Relaxed point defects in NaBiS2 (C2/c)

Each is one defect in a periodic cell, named by the atoms that it adds and removes. Nearby atoms may have rearranged, and its site needn't be the most stable one. Unless it was free, the lattice is the bulk crystal's, which may come from another functional.

One Bi vacancy (Bi15Na16S32, net moment 0.7 μB), relaxed in r2SCAN+rVV10:
63
Lattice="-8.0236 -8.0651 -0.0654 8.0236 -8.0651 0.0654 -23.9715 0 11.387" pbc="T T T"
Bi -4.988 -12.965 1.332
S -7.031 -7.157 1.338
Na -0.991 -13.105 1.44
S -3.126 -11.251 1.356
S -6.918 -11.119 1.442
Na -4.968 -9.125 1.398
Bi -9.014 -8.944 1.374
S -2.002 -7.385 1.44
S 0.021 -7.385 1.439
Na -0.991 -4.766 1.44
S -3.087 -3.054 1.372
S -2.974 -15.222 1.476
S 1.145 -11.251 1.523
Na 2.986 -9.125 1.481
Bi -5.016 -4.899 1.482
S -13.062 -4.985 4.146
S -9.066 -9.008 4.188
Bi -10.992 -7.168 4.245
Na -10.965 -3.001 4.216
Na -11.029 -11.087 4.274
Bi -6.834 -11.121 4.298
S -12.984 -8.969 4.294
Bi -2.664 -7.213 4.343
Na -15.057 -7.073 4.271
Na -6.985 -7.051 4.296
S -8.951 -4.978 4.347
S -5.081 -4.94 4.253
Bi -7.006 -3.123 4.279
S -9.061 -13.152 4.35
S -5.05 -9.127 4.371
S -9.006 -1.001 4.458
S -15.021 -11.187 7.047
S -19.066 -7.133 6.965
S -11.034 -7.135 7.033
S -15.026 -3.125 7.005
Na -12.976 -13.123 7.133
Bi -16.976 -12.966 7.103
Na -8.969 -9.097 7.102
Bi -21 -8.954 7.068
Bi -12.976 -8.937 7.133
Na -12.976 -5.064 7.133
Bi -17 -4.901 7.098
S -14.91 -15.198 7.236
S -18.95 -11.19 7.196
S -10.932 -11.187 7.219
Na -16.984 -9.097 7.164
S -14.919 -7.135 7.234
S -24.971 -9.066 9.743
S -20.902 -9.127 9.895
Bi -23.288 -7.213 9.923
Na -26.943 -7.073 9.864
S -24.915 -5.087 9.851
S -17.001 -4.978 9.919
Na -22.947 -3.022 9.927
S -20.992 -0.904 9.907
Na -23.011 -11.066 9.986
Bi -19.119 -11.121 9.968
Bi -14.961 -7.168 10.022
Na -18.967 -7.051 9.97
S -20.872 -4.94 10.014
Bi -18.947 -3.123 9.988
S -20.914 -13.051 10.055
S -16.886 -9.008 10.078
